Relaxed structures from a DFT study of an adlayer of acac on Si-terminated NiSi2(111)

They can include metastable forms and reference structures, such as a clean host or a free molecule. Learned potentials proposed many of the starting structures, and made any amorphous part.

A slab (C5H7Ni48O2Si96), relaxed in rev-vdW-DF2 with the first 72 atoms held:
158
Lattice="13.3188 0 0 -6.6594 11.5344 0 0 0 32.5" pbc="T T F"
Si 2.22 0 6
Si 8.879 0 6
Si -1.11 1.922 6
Si 5.549 1.922 6
Si 2.22 3.845 6
Si 8.879 3.845 6
Si -1.11 5.767 6
Si 5.55 5.767 6
Si -4.44 7.69 6
Si 2.22 7.69 6
Si -1.11 9.612 6
Si 5.55 9.612 6
Ni 4.44 0 6.785
Ni 11.099 0 6.785
Ni 1.11 1.922 6.785
Ni 7.769 1.922 6.785
Ni -2.22 3.845 6.785
Ni 4.44 3.845 6.785
Ni 1.11 5.767 6.785
Ni 7.769 5.767 6.785
Ni -2.22 7.69 6.785
Ni 4.44 7.69 6.785
Ni -5.549 9.612 6.785
Ni 1.11 9.612 6.785
Si 0 0 7.57
Si 6.659 0 7.57
Si 3.33 1.922 7.57
Si 9.989 1.922 7.57
Si 0 3.845 7.57
Si 6.659 3.845 7.57
Si -3.33 5.767 7.57
Si 3.33 5.767 7.57
Si 0 7.69 7.57
Si 6.659 7.69 7.57
Si -3.33 9.612 7.57
Si 3.33 9.612 7.57
Si 4.44 0 9.139
Si 11.099 0 9.139
Si 1.11 1.922 9.139
Si 7.769 1.922 9.139
Si -2.22 3.845 9.139
Si 4.44 3.845 9.139
Si 1.11 5.767 9.139
Si 7.769 5.767 9.139
Si -2.22 7.69 9.139
Si 4.44 7.69 9.139
Si -5.549 9.612 9.139
Si 1.11 9.612 9.139
Ni 0 0 9.924
Ni 6.659 0 9.924
Ni 3.33 1.922 9.924
Ni 9.989 1.922 9.924
Ni 0 3.845 9.924
Ni 6.659 3.845 9.924
Ni -3.33 5.767 9.924
Ni 3.33 5.767 9.924
Ni 0 7.69 9.924
Ni 6.659 7.69 9.924
Ni -3.33 9.612 9.924
Ni 3.33 9.612 9.924
Si 2.22 0 10.709
Si 8.879 0 10.709
Si -1.11 1.922 10.709
Si 5.549 1.922 10.709
Si 2.22 3.845 10.709
Si 8.879 3.845 10.709
Si -1.11 5.767 10.709
Si 5.55 5.767 10.709
Si -4.44 7.69 10.709
Si 2.22 7.69 10.709
Si -1.11 9.612 10.709
Si 5.55 9.612 10.709
Si 0.001 0.01 12.278
Si 6.67 0.011 12.277
Si 3.333 1.939 12.281
Si 9.992 1.934 12.275
Si 0.001 3.86 12.282
Si 6.671 3.862 12.274
Si -3.325 5.777 12.277
Si 3.335 5.778 12.277
Si 0.012 7.694 12.274
Si 6.66 7.695 12.282
Si -3.326 9.616 12.281
Si 3.333 9.622 12.275
Ni 5.563 1.945 13.044
Ni -1.097 9.608 13.045
Ni 2.219 0.009 13.056
Ni 8.886 0.009 13.071
Ni -1.112 1.933 13.067
Ni 2.222 3.861 13.064
Ni 8.889 3.853 13.072
Ni -1.112 5.784 13.079
Ni 5.548 5.768 13.079
Ni -4.438 7.691 13.066
Ni 2.23 7.699 13.072
Ni 5.547 9.62 13.067
Si 4.449 0.007 13.787
Si 1.112 1.93 13.845
Si -5.548 9.616 13.845
Si 11.1 0.005 13.861
Si 7.77 1.93 13.856
Si 4.435 3.84 13.872
Si -2.216 3.853 13.863
Si 1.11 5.775 13.859
Si 7.769 5.769 13.86
Si -2.225 7.706 13.873
Si 4.444 7.693 13.863
Si 1.111 9.614 13.856
Si -1.107 1.934 15.446
Si 5.577 1.934 15.429
Si -1.081 9.615 15.431
Si 5.552 9.618 15.446
Si 2.224 0.01 15.453
Si 8.883 0.01 15.453
Si 2.21 3.87 15.457
Si 8.888 3.861 15.454
Si -1.122 5.795 15.463
Si 5.536 5.755 15.463
Si 2.23 7.694 15.453
Si 8.87 7.683 15.46
Ni 4.474 0.007 16.038
Ni 1.114 1.934 16.145
Ni -5.546 9.62 16.145
Ni 11.109 0.009 16.172
Ni 7.785 1.934 16.168
Ni 4.421 3.815 16.186
Ni -2.213 3.863 16.175
Ni 1.101 5.79 16.169
Ni 7.758 5.764 16.171
Ni -2.237 7.733 16.187
Ni 4.447 7.688 16.175
Ni 1.127 9.62 16.168
Si 0.022 0.009 16.908
Si 6.63 0.008 16.905
Si 3.316 1.862 16.933
Si 9.997 1.934 16.895
Si 0.012 3.845 16.901
Si 6.65 3.84 16.897
Si -3.333 5.795 16.925
Si 3.327 5.757 16.924
Si -0.009 7.712 16.898
Si 6.673 7.709 16.902
Si 3.339 9.619 16.894
Si -3.343 9.691 16.931
O 3.239 1.445 18.623
O -3.425 10.077 18.627
H 5.256 3.061 19.34
H -1.423 8.453 19.355
C 4.153 1.263 19.559
C -2.512 10.262 19.564
C -2.103 11.529 19.991
C 4.732 2.503 20.141
C -1.94 9.022 20.154
H 3.926 3.167 20.492
H -2.751 8.367 20.511
H -1.368 11.529 20.797
H 5.434 2.299 20.958
H -1.235 9.225 20.968

A slab (C5H7Ni48O2Si96), relaxed in rev-vdW-DF2 with the first 72 atoms held:
158
Lattice="13.3188 0 0 -6.6594 11.5344 0 0 0 32.5" pbc="T T F"
Si 2.22 0 6
Si 8.879 0 6
Si -1.11 1.922 6
Si 5.549 1.922 6
Si 2.22 3.845 6
Si 8.879 3.845 6
Si -1.11 5.767 6
Si 5.55 5.767 6
Si -4.44 7.69 6
Si 2.22 7.69 6
Si -1.11 9.612 6
Si 5.55 9.612 6
Ni 4.44 0 6.785
Ni 11.099 0 6.785
Ni 1.11 1.922 6.785
Ni 7.769 1.922 6.785
Ni -2.22 3.845 6.785
Ni 4.44 3.845 6.785
Ni 1.11 5.767 6.785
Ni 7.769 5.767 6.785
Ni -2.22 7.69 6.785
Ni 4.44 7.69 6.785
Ni -5.549 9.612 6.785
Ni 1.11 9.612 6.785
Si 0 0 7.57
Si 6.659 0 7.57
Si 3.33 1.922 7.57
Si 9.989 1.922 7.57
Si 0 3.845 7.57
Si 6.659 3.845 7.57
Si -3.33 5.767 7.57
Si 3.33 5.767 7.57
Si 0 7.69 7.57
Si 6.659 7.69 7.57
Si -3.33 9.612 7.57
Si 3.33 9.612 7.57
Si 4.44 0 9.139
Si 11.099 0 9.139
Si 1.11 1.922 9.139
Si 7.769 1.922 9.139
Si -2.22 3.845 9.139
Si 4.44 3.845 9.139
Si 1.11 5.767 9.139
Si 7.769 5.767 9.139
Si -2.22 7.69 9.139
Si 4.44 7.69 9.139
Si -5.549 9.612 9.139
Si 1.11 9.612 9.139
Ni 0 0 9.924
Ni 6.659 0 9.924
Ni 3.33 1.922 9.924
Ni 9.989 1.922 9.924
Ni 0 3.845 9.924
Ni 6.659 3.845 9.924
Ni -3.33 5.767 9.924
Ni 3.33 5.767 9.924
Ni 0 7.69 9.924
Ni 6.659 7.69 9.924
Ni -3.33 9.612 9.924
Ni 3.33 9.612 9.924
Si 2.22 0 10.709
Si 8.879 0 10.709
Si -1.11 1.922 10.709
Si 5.549 1.922 10.709
Si 2.22 3.845 10.709
Si 8.879 3.845 10.709
Si -1.11 5.767 10.709
Si 5.55 5.767 10.709
Si -4.44 7.69 10.709
Si 2.22 7.69 10.709
Si -1.11 9.612 10.709
Si 5.55 9.612 10.709
Si 6.68 0.014 12.289
Si 13.313 0.005 12.279
Si 3.349 1.945 12.28
Si 9.984 1.936 12.272
Si 0.008 3.859 12.281
Si 6.666 3.863 12.275
Si -3.322 5.772 12.278
Si 3.346 5.795 12.272
Si 0.012 7.701 12.278
Si 6.657 7.686 12.294
Si -3.32 9.616 12.283
Si 3.335 9.628 12.279
Ni 2.227 0.008 13.036
Ni 5.568 1.945 13.049
Ni 12.19 1.929 13.042
Ni 2.246 3.883 13.034
Ni 8.904 0.016 13.095
Ni 8.878 3.856 13.069
Ni -1.101 5.776 13.064
Ni 5.541 5.755 13.104
Ni -4.432 7.686 13.057
Ni 2.227 7.707 13.068
Ni -1.095 9.618 13.058
Ni 5.544 9.618 13.063
Si 1.113 1.946 13.737
Si 4.45 0.014 13.818
Si -5.546 9.613 13.819
Si 11.121 0.002 13.913
Si 7.77 1.932 13.876
Si 4.435 3.824 13.93
Si 11.095 3.849 13.853
Si 1.124 5.779 13.856
Si 7.767 5.771 13.87
Si -2.216 7.698 13.855
Si 4.443 7.694 13.876
Si 1.12 9.623 13.866
Si 2.21 0.032 15.419
Si 5.577 1.925 15.449
Si 12.188 1.935 15.442
Si 2.235 3.884 15.433
Si -1.105 5.789 15.443
Si 8.934 0.017 15.488
Si 8.877 3.864 15.452
Si 5.527 5.73 15.498
Si 2.232 7.719 15.452
Si 8.874 7.688 15.458
Si -1.083 9.627 15.458
Si 5.559 9.602 15.47
Ni 1.078 2.007 15.959
Ni 4.453 0.017 16.085
Ni -2.217 7.711 16.149
Ni -5.539 9.626 16.09
Ni 7.807 1.933 16.186
Ni -2.234 3.873 16.159
Ni 1.119 5.814 16.163
Ni 7.748 5.764 16.182
Ni 4.437 7.668 16.186
Ni 1.142 9.643 16.178
Ni 11.182 0.002 16.254
Ni 4.4 3.763 16.278
Si 0.012 3.861 16.835
Si 6.629 0.015 16.907
Si 10.028 1.932 16.919
Si 6.648 3.829 16.921
Si 3.323 5.747 16.921
Si -3.331 5.796 16.9
Si -0.006 7.721 16.899
Si 6.688 7.741 16.92
Si 3.366 9.623 16.925
Si -3.335 9.665 16.923
Si 0.196 0.088 17.019
Si 3.122 1.731 17.092
O 2.488 1.078 18.52
O -3.342 9.797 18.591
C 1.193 0.49 18.793
H 0.246 2.429 19.078
C -4.429 9.742 19.429
C -5.354 10.721 19.509
C 0.378 1.479 19.618
H 8.812 7.609 19.606
H -0.616 1.069 19.853
H 7.148 10.532 20.212
C -4.451 8.499 20.258
H 0.909 1.692 20.559
H -3.517 8.413 20.837
H 8.015 8.488 20.948

A slab (C5H7Ni48O2Si96), relaxed in rev-vdW-DF2 with the first 72 atoms held:
158
Lattice="13.3188 0 0 -6.6594 11.5344 0 0 0 32.5" pbc="T T F"
Si 2.22 0 6
Si 8.879 0 6
Si -1.11 1.922 6
Si 5.549 1.922 6
Si 2.22 3.845 6
Si 8.879 3.845 6
Si -1.11 5.767 6
Si 5.55 5.767 6
Si -4.44 7.69 6
Si 2.22 7.69 6
Si -1.11 9.612 6
Si 5.55 9.612 6
Ni 4.44 0 6.785
Ni 11.099 0 6.785
Ni 1.11 1.922 6.785
Ni 7.769 1.922 6.785
Ni -2.22 3.845 6.785
Ni 4.44 3.845 6.785
Ni 1.11 5.767 6.785
Ni 7.769 5.767 6.785
Ni -2.22 7.69 6.785
Ni 4.44 7.69 6.785
Ni -5.549 9.612 6.785
Ni 1.11 9.612 6.785
Si 0 0 7.57
Si 6.659 0 7.57
Si 3.33 1.922 7.57
Si 9.989 1.922 7.57
Si 0 3.845 7.57
Si 6.659 3.845 7.57
Si -3.33 5.767 7.57
Si 3.33 5.767 7.57
Si 0 7.69 7.57
Si 6.659 7.69 7.57
Si -3.33 9.612 7.57
Si 3.33 9.612 7.57
Si 4.44 0 9.139
Si 11.099 0 9.139
Si 1.11 1.922 9.139
Si 7.769 1.922 9.139
Si -2.22 3.845 9.139
Si 4.44 3.845 9.139
Si 1.11 5.767 9.139
Si 7.769 5.767 9.139
Si -2.22 7.69 9.139
Si 4.44 7.69 9.139
Si -5.549 9.612 9.139
Si 1.11 9.612 9.139
Ni 0 0 9.924
Ni 6.659 0 9.924
Ni 3.33 1.922 9.924
Ni 9.989 1.922 9.924
Ni 0 3.845 9.924
Ni 6.659 3.845 9.924
Ni -3.33 5.767 9.924
Ni 3.33 5.767 9.924
Ni 0 7.69 9.924
Ni 6.659 7.69 9.924
Ni -3.33 9.612 9.924
Ni 3.33 9.612 9.924
Si 2.22 0 10.709
Si 8.879 0 10.709
Si -1.11 1.922 10.709
Si 5.549 1.922 10.709
Si 2.22 3.845 10.709
Si 8.879 3.845 10.709
Si -1.11 5.767 10.709
Si 5.55 5.767 10.709
Si -4.44 7.69 10.709
Si 2.22 7.69 10.709
Si -1.11 9.612 10.709
Si 5.55 9.612 10.709
Si 0.006 0.011 12.277
Si 6.663 0.018 12.282
Si 3.338 1.925 12.273
Si 9.995 1.934 12.277
Si 0.003 3.85 12.277
Si 6.666 3.856 12.277
Si -3.332 5.776 12.273
Si 3.342 5.774 12.28
Si 0 7.704 12.28
Si 6.673 7.702 12.282
Si -3.324 9.623 12.277
Si 3.338 9.627 12.277
Ni 2.231 3.839 13.045
Ni -1.121 5.774 13.045
Ni 2.223 0.005 13.07
Ni 8.885 0.013 13.071
Ni -1.106 1.929 13.071
Ni 5.55 1.941 13.081
Ni 8.882 3.85 13.07
Ni 5.562 5.776 13.065
Ni -4.423 7.699 13.081
Ni 2.228 7.704 13.051
Ni -1.109 9.627 13.065
Ni 5.558 9.623 13.071
Si 1.111 5.769 13.785
Si 4.443 7.692 13.844
Si 1.11 9.616 13.843
Si 4.441 0.01 13.861
Si 11.104 0.008 13.859
Si 1.116 1.926 13.855
Si 7.769 1.93 13.861
Si -2.22 3.852 13.855
Si 4.436 3.864 13.876
Si 7.777 5.773 13.861
Si -2.202 7.696 13.875
Si -5.543 9.616 13.861
Si 8.884 0.014 15.449
Si 2.218 3.829 15.432
Si -1.123 5.758 15.432
Si 2.224 7.698 15.443
Si 5.559 9.623 15.449
Si 2.229 0.007 15.452
Si -1.101 1.938 15.454
Si 5.545 1.96 15.463
Si 8.88 3.857 15.452
Si 5.579 5.782 15.456
Si -4.405 7.705 15.463
Si -1.112 9.645 15.456
Ni 1.099 5.749 16.034
Ni 4.445 7.697 16.146
Ni 1.113 9.621 16.145
Ni 4.439 0.033 16.172
Ni 11.104 0.009 16.172
Ni 1.114 1.921 16.168
Ni 7.767 1.938 16.171
Ni 11.095 3.848 16.168
Ni 4.429 3.895 16.193
Ni 7.798 5.783 16.173
Ni -2.172 7.705 16.193
Ni -5.536 9.618 16.172
Si 0.008 0.008 16.893
Si 6.665 0.009 16.889
Si 9.992 1.933 16.893
Si 3.33 1.963 16.912
Si 0.021 3.881 16.904
Si 6.658 3.871 16.925
Si -3.295 5.788 16.912
Si 3.277 5.81 16.931
Si 0.062 7.666 16.929
Si 6.664 7.699 16.89
Si -3.307 9.624 16.925
Si 3.329 9.611 16.896
O 2.894 6.057 18.615
O 0.466 7.458 18.615
H 5.261 7.157 19.349
H 0.245 10.064 19.336
C 3.193 6.86 19.607
C 1.013 8.122 19.604
C 4.579 6.763 20.134
C 2.282 7.802 20.1
C 0.239 9.279 20.124
H 4.86 5.71 20.286
H -0.814 9.002 20.275
H 2.624 8.394 20.949
H 0.664 9.698 21.043
H 4.727 7.338 21.054

A slab (C5H7Ni48O2Si96), relaxed in rev-vdW-DF2 with the first 72 atoms held:
158
Lattice="13.3188 0 0 -6.6594 11.5344 0 0 0 32.5" pbc="T T F"
Si 2.22 0 6
Si 8.879 0 6
Si -1.11 1.922 6
Si 5.549 1.922 6
Si 2.22 3.845 6
Si 8.879 3.845 6
Si -1.11 5.767 6
Si 5.55 5.767 6
Si -4.44 7.69 6
Si 2.22 7.69 6
Si -1.11 9.612 6
Si 5.55 9.612 6
Ni 4.44 0 6.785
Ni 11.099 0 6.785
Ni 1.11 1.922 6.785
Ni 7.769 1.922 6.785
Ni -2.22 3.845 6.785
Ni 4.44 3.845 6.785
Ni 1.11 5.767 6.785
Ni 7.769 5.767 6.785
Ni -2.22 7.69 6.785
Ni 4.44 7.69 6.785
Ni -5.549 9.612 6.785
Ni 1.11 9.612 6.785
Si 0 0 7.57
Si 6.659 0 7.57
Si 3.33 1.922 7.57
Si 9.989 1.922 7.57
Si 0 3.845 7.57
Si 6.659 3.845 7.57
Si -3.33 5.767 7.57
Si 3.33 5.767 7.57
Si 0 7.69 7.57
Si 6.659 7.69 7.57
Si -3.33 9.612 7.57
Si 3.33 9.612 7.57
Si 4.44 0 9.139
Si 11.099 0 9.139
Si 1.11 1.922 9.139
Si 7.769 1.922 9.139
Si -2.22 3.845 9.139
Si 4.44 3.845 9.139
Si 1.11 5.767 9.139
Si 7.769 5.767 9.139
Si -2.22 7.69 9.139
Si 4.44 7.69 9.139
Si -5.549 9.612 9.139
Si 1.11 9.612 9.139
Ni 0 0 9.924
Ni 6.659 0 9.924
Ni 3.33 1.922 9.924
Ni 9.989 1.922 9.924
Ni 0 3.845 9.924
Ni 6.659 3.845 9.924
Ni -3.33 5.767 9.924
Ni 3.33 5.767 9.924
Ni 0 7.69 9.924
Ni 6.659 7.69 9.924
Ni -3.33 9.612 9.924
Ni 3.33 9.612 9.924
Si 2.22 0 10.709
Si 8.879 0 10.709
Si -1.11 1.922 10.709
Si 5.549 1.922 10.709
Si 2.22 3.845 10.709
Si 8.879 3.845 10.709
Si -1.11 5.767 10.709
Si 5.55 5.767 10.709
Si -4.44 7.69 10.709
Si 2.22 7.69 10.709
Si -1.11 9.612 10.709
Si 5.55 9.612 10.709
Si 0.015 0.012 12.283
Si 6.649 0.013 12.276
Si 3.333 1.941 12.279
Si 9.988 1.95 12.28
Si 0.015 3.873 12.277
Si 6.656 3.87 12.287
Si -3.317 5.771 12.278
Si 3.337 5.783 12.278
Si 0.001 7.689 12.285
Si 6.677 7.681 12.274
Si -3.319 9.617 12.278
Si 3.33 9.604 12.279
Ni 8.859 0.011 13.035
Ni -1.095 1.966 13.036
Ni 5.569 9.586 13.03
Ni 2.232 0.008 13.057
Ni 5.548 1.942 13.067
Ni 2.232 3.864 13.07
Ni 8.876 3.863 13.067
Ni -1.11 5.766 13.096
Ni 5.541 5.793 13.101
Ni -4.419 7.688 13.063
Ni 2.218 7.688 13.068
Ni -1.104 9.614 13.071
Si 11.109 0.004 13.65
Si 1.117 1.934 13.84
Si 7.768 1.933 13.846
Si -5.54 9.608 13.828
Si 4.447 0.005 13.852
Si 11.086 3.845 13.899
Si 4.44 3.86 13.871
Si 1.113 5.773 13.881
Si 7.768 5.776 13.873
Si -2.211 7.688 13.87
Si 4.422 7.711 13.922
Si 1.117 9.611 13.865
Si 8.912 0.015 15.42
Si 5.552 1.949 15.447
Si -4.412 7.681 15.443
Si 5.568 9.595 15.444
Si 2.243 0.005 15.451
Si -1.092 1.971 15.46
Si 2.231 3.861 15.454
Si 8.864 3.859 15.472
Si -1.121 5.735 15.487
Si 5.531 5.827 15.495
Si 2.208 7.689 15.47
Si -1.091 9.611 15.451
Ni 11.186 0.021 15.838
Ni 1.13 1.932 16.133
Ni 7.779 1.922 16.145
Ni -5.517 9.596 16.113
Ni 4.457 0.01 16.162
Ni 11.055 3.808 16.234
Ni 4.447 3.88 16.184
Ni 1.098 5.751 16.193
Ni 7.756 5.801 16.184
Ni -2.194 7.682 16.184
Ni 1.145 9.632 16.174
Ni 4.397 7.774 16.272
Si 6.656 11.509 16.843
Si 6.672 0.004 16.86
Si 3.331 1.936 16.895
Si -0.013 3.813 16.933
Si 6.677 3.84 16.904
Si 3.322 5.807 16.931
Si 9.983 5.762 16.922
Si 0.033 7.717 16.914
Si 6.654 7.737 16.929
Si -3.325 9.614 16.89
Si 10.024 1.728 16.985
Si 3.387 9.886 17.044
O 3.546 10.746 18.487
O 6.479 11.356 18.503
C 10.15 0.643 18.745
H 8.011 0.524 19.126
C 12.671 0.816 19.334
C 11.37 1.167 19.424
H 1.216 1.85 19.528
C 8.922 0.899 19.613
H 8.787 1.975 19.799
H 11.162 1.978 20.126
C 0.436 1.411 20.174
H 9.043 0.38 20.577
H 0.919 0.621 20.771
H 0.049 2.185 20.848

A slab (C5H7Ni48O2Si96), relaxed in rev-vdW-DF2 with the first 72 atoms held:
158
Lattice="13.3188 0 0 -6.6594 11.5344 0 0 0 32.5" pbc="T T F"
Si 2.22 0 6
Si 8.879 0 6
Si -1.11 1.922 6
Si 5.549 1.922 6
Si 2.22 3.845 6
Si 8.879 3.845 6
Si -1.11 5.767 6
Si 5.55 5.767 6
Si -4.44 7.69 6
Si 2.22 7.69 6
Si -1.11 9.612 6
Si 5.55 9.612 6
Ni 4.44 0 6.785
Ni 11.099 0 6.785
Ni 1.11 1.922 6.785
Ni 7.769 1.922 6.785
Ni -2.22 3.845 6.785
Ni 4.44 3.845 6.785
Ni 1.11 5.767 6.785
Ni 7.769 5.767 6.785
Ni -2.22 7.69 6.785
Ni 4.44 7.69 6.785
Ni -5.549 9.612 6.785
Ni 1.11 9.612 6.785
Si 0 0 7.57
Si 6.659 0 7.57
Si 3.33 1.922 7.57
Si 9.989 1.922 7.57
Si 0 3.845 7.57
Si 6.659 3.845 7.57
Si -3.33 5.767 7.57
Si 3.33 5.767 7.57
Si 0 7.69 7.57
Si 6.659 7.69 7.57
Si -3.33 9.612 7.57
Si 3.33 9.612 7.57
Si 4.44 0 9.139
Si 11.099 0 9.139
Si 1.11 1.922 9.139
Si 7.769 1.922 9.139
Si -2.22 3.845 9.139
Si 4.44 3.845 9.139
Si 1.11 5.767 9.139
Si 7.769 5.767 9.139
Si -2.22 7.69 9.139
Si 4.44 7.69 9.139
Si -5.549 9.612 9.139
Si 1.11 9.612 9.139
Ni 0 0 9.924
Ni 6.659 0 9.924
Ni 3.33 1.922 9.924
Ni 9.989 1.922 9.924
Ni 0 3.845 9.924
Ni 6.659 3.845 9.924
Ni -3.33 5.767 9.924
Ni 3.33 5.767 9.924
Ni 0 7.69 9.924
Ni 6.659 7.69 9.924
Ni -3.33 9.612 9.924
Ni 3.33 9.612 9.924
Si 2.22 0 10.709
Si 8.879 0 10.709
Si -1.11 1.922 10.709
Si 5.549 1.922 10.709
Si 2.22 3.845 10.709
Si 8.879 3.845 10.709
Si -1.11 5.767 10.709
Si 5.55 5.767 10.709
Si -4.44 7.69 10.709
Si 2.22 7.69 10.709
Si -1.11 9.612 10.709
Si 5.55 9.612 10.709
Si 0.004 0.008 12.282
Si 6.664 0.009 12.276
Si 3.336 1.931 12.278
Si 9.995 1.931 12.275
Si 0.004 3.857 12.277
Si 6.662 3.852 12.277
Si -3.323 5.779 12.278
Si 3.335 5.779 12.276
Si 0.004 7.7 12.276
Si 6.664 7.7 12.282
Si -3.319 9.623 12.276
Si 3.332 9.622 12.278
Ni 2.227 0.003 13.06
Ni 8.881 0.01 13.069
Ni -1.108 1.934 13.065
Ni 5.554 1.926 13.072
Ni 8.883 3.85 13.061
Ni 2.224 3.857 13.061
Ni -1.105 5.779 13.071
Ni 5.551 5.772 13.067
Ni -4.432 7.704 13.06
Ni 2.221 7.697 13.069
Ni -1.099 9.62 13.073
Ni 5.548 9.62 13.055
Si 1.115 1.926 13.833
Si 7.774 5.775 13.834
Si 4.437 0.001 13.86
Si 11.104 0.005 13.854
Si 7.771 1.927 13.858
Si 4.439 3.847 13.855
Si -2.22 3.852 13.854
Si 1.112 5.773 13.858
Si -2.221 7.697 13.86
Si 4.445 7.695 13.855
Si 1.114 9.617 13.859
Si 7.763 9.618 13.864
Si 8.887 0.008 15.447
Si 8.884 3.844 15.439
Si 2.224 3.86 15.438
Si -4.425 7.707 15.45
Si 2.228 7.699 15.447
Si -4.426 11.529 15.45
Si -1.11 1.947 15.454
Si 5.552 1.931 15.454
Si -1.107 5.776 15.453
Si 5.55 5.759 15.457
Si -1.11 9.621 15.455
Si 5.537 9.62 15.451
Ni 1.121 1.933 16.118
Ni 7.782 5.769 16.12
Ni 4.442 0.002 16.173
Ni 11.107 0.013 16.159
Ni 7.774 1.927 16.169
Ni 4.439 3.849 16.169
Ni -2.219 3.857 16.167
Ni 1.115 5.777 16.169
Ni -2.215 7.704 16.173
Ni 4.447 7.693 16.159
Ni 1.12 9.62 16.17
Ni 7.749 9.617 16.16
Si 6.662 0.006 16.893
Si 0 0.057 16.93
Si 3.32 1.928 16.891
Si 9.998 1.926 16.904
Si 0.009 3.843 16.911
Si 6.668 3.863 16.912
Si 3.34 5.78 16.903
Si 9.98 5.777 16.894
Si 6.66 7.649 16.93
Si 0.004 7.7 16.893
Si -3.361 9.618 16.933
Si 3.345 9.621 16.911
H 5.739 9.616 18.403
O 0.092 0.319 18.709
O 6.752 7.377 18.707
C 6.463 9.615 19.224
C 6.959 8.355 19.56
C 6.959 10.874 19.561
H -4.45 8.223 20.48
H -4.45 11.006 20.48
C 7.815 7.993 20.724
C -5.503 11.235 20.725
H 1.088 0.782 20.897
H 7.747 6.911 20.894
H 7.545 8.536 21.636
H -5.772 10.691 21.637

A slab (C10H14Ni48O4Si96), relaxed in rev-vdW-DF2 with the first 72 atoms held:
172
Lattice="13.3188 0 0 -6.6594 11.5344 0 0 0 32.5" pbc="T T F"
Si 2.22 0 6
Si 8.879 0 6
Si -1.11 1.922 6
Si 5.549 1.922 6
Si 2.22 3.845 6
Si 8.879 3.845 6
Si -1.11 5.767 6
Si 5.55 5.767 6
Si -4.44 7.69 6
Si 2.22 7.69 6
Si -1.11 9.612 6
Si 5.55 9.612 6
Ni 4.44 0 6.785
Ni 11.099 0 6.785
Ni 1.11 1.922 6.785
Ni 7.769 1.922 6.785
Ni -2.22 3.845 6.785
Ni 4.44 3.845 6.785
Ni 1.11 5.767 6.785
Ni 7.769 5.767 6.785
Ni -2.22 7.69 6.785
Ni 4.44 7.69 6.785
Ni -5.549 9.612 6.785
Ni 1.11 9.612 6.785
Si 0 0 7.57
Si 6.659 0 7.57
Si 3.33 1.922 7.57
Si 9.989 1.922 7.57
Si 0 3.845 7.57
Si 6.659 3.845 7.57
Si -3.33 5.767 7.57
Si 3.33 5.767 7.57
Si 0 7.69 7.57
Si 6.659 7.69 7.57
Si -3.33 9.612 7.57
Si 3.33 9.612 7.57
Si 4.44 0 9.139
Si 11.099 0 9.139
Si 1.11 1.922 9.139
Si 7.769 1.922 9.139
Si -2.22 3.845 9.139
Si 4.44 3.845 9.139
Si 1.11 5.767 9.139
Si 7.769 5.767 9.139
Si -2.22 7.69 9.139
Si 4.44 7.69 9.139
Si -5.549 9.612 9.139
Si 1.11 9.612 9.139
Ni 0 0 9.924
Ni 6.659 0 9.924
Ni 3.33 1.922 9.924
Ni 9.989 1.922 9.924
Ni 0 3.845 9.924
Ni 6.659 3.845 9.924
Ni -3.33 5.767 9.924
Ni 3.33 5.767 9.924
Ni 0 7.69 9.924
Ni 6.659 7.69 9.924
Ni -3.33 9.612 9.924
Ni 3.33 9.612 9.924
Si 2.22 0 10.709
Si 8.879 0 10.709
Si -1.11 1.922 10.709
Si 5.549 1.922 10.709
Si 2.22 3.845 10.709
Si 8.879 3.845 10.709
Si -1.11 5.767 10.709
Si 5.55 5.767 10.709
Si -4.44 7.69 10.709
Si 2.22 7.69 10.709
Si -1.11 9.612 10.709
Si 5.55 9.612 10.709
Si 0.006 0.024 12.281
Si 6.666 0.024 12.281
Si 3.333 1.935 12.278
Si 9.993 1.935 12.278
Si 0.006 3.847 12.281
Si 6.665 3.847 12.281
Si -3.33 5.773 12.281
Si 3.329 5.773 12.281
Si 0.004 7.702 12.281
Si 6.663 7.702 12.281
Si -3.33 9.631 12.281
Si 3.329 9.631 12.281
Ni -1.106 5.764 13.043
Ni 5.553 5.765 13.044
Ni -1.105 9.638 13.041
Ni 5.554 9.638 13.041
Ni 2.226 0.017 13.066
Ni 8.886 0.017 13.066
Ni 5.54 1.934 13.086
Ni 12.2 1.934 13.086
Ni 2.226 3.849 13.067
Ni 8.886 3.849 13.067
Ni -4.439 7.701 13.057
Ni 2.22 7.701 13.057
Si 1.108 5.77 13.847
Si 7.768 5.77 13.848
Si -2.214 7.699 13.796
Si 4.445 7.699 13.796
Si -5.552 9.623 13.847
Si 1.108 9.623 13.847
Si 4.436 0.001 13.881
Si 11.095 0 13.881
Si 1.105 1.929 13.864
Si 7.765 1.929 13.864
Si -2.224 3.859 13.883
Si 4.436 3.859 13.883
Si -1.092 5.77 15.435
Si 5.568 5.77 15.436
Si -1.092 9.628 15.432
Si 5.567 9.628 15.432
Si 2.21 0.034 15.464
Si 8.869 0.033 15.464
Si 5.517 1.932 15.479
Si 12.176 1.932 15.479
Si 2.211 3.836 15.465
Si 8.87 3.837 15.466
Si -4.443 7.702 15.459
Si 2.216 7.702 15.459
Ni -2.188 7.699 16.047
Ni 4.471 7.7 16.047
Ni 1.119 5.774 16.145
Ni 7.779 5.774 16.146
Ni -5.541 9.63 16.145
Ni 1.118 9.63 16.145
Ni 1.081 1.934 16.174
Ni 7.74 1.934 16.174
Ni -2.239 3.879 16.198
Ni 4.42 3.879 16.198
Ni -2.241 11.518 16.195
Ni 4.418 11.518 16.195
Si 3.314 1.933 16.95
Si 9.973 1.933 16.949
Si -0.003 3.878 16.905
Si 6.656 3.878 16.905
Si -3.348 5.846 16.937
Si 3.311 5.845 16.935
Si -0.018 7.699 16.917
Si 6.641 7.7 16.917
Si -3.349 9.557 16.936
Si 3.31 9.556 16.939
Si -0.005 11.522 16.902
Si 6.654 11.522 16.902
O -3.423 6.232 18.639
O 3.236 6.236 18.635
O -3.425 9.149 18.634
O 3.234 9.154 18.637
H -1.348 4.653 19.309
H 5.316 4.656 19.3
H -1.35 10.735 19.296
H 5.308 10.736 19.305
C -2.489 8.963 19.549
C -2.488 6.425 19.554
C 4.172 6.425 19.551
C 4.169 8.963 19.553
C -2.076 7.695 19.972
C 4.582 7.694 19.972
C -1.883 5.19 20.121
C 4.778 5.189 20.113
C -1.884 10.201 20.11
C 4.773 10.2 20.117
H 3.989 4.498 20.45
H -2.674 10.89 20.45
H 10.646 4.502 20.463
H 3.983 10.888 20.459
H -1.319 7.697 20.757
H 5.339 7.694 20.758
H -1.181 5.397 20.936
H 5.478 5.394 20.931
H -1.181 9.997 20.926
H 5.475 9.994 20.933
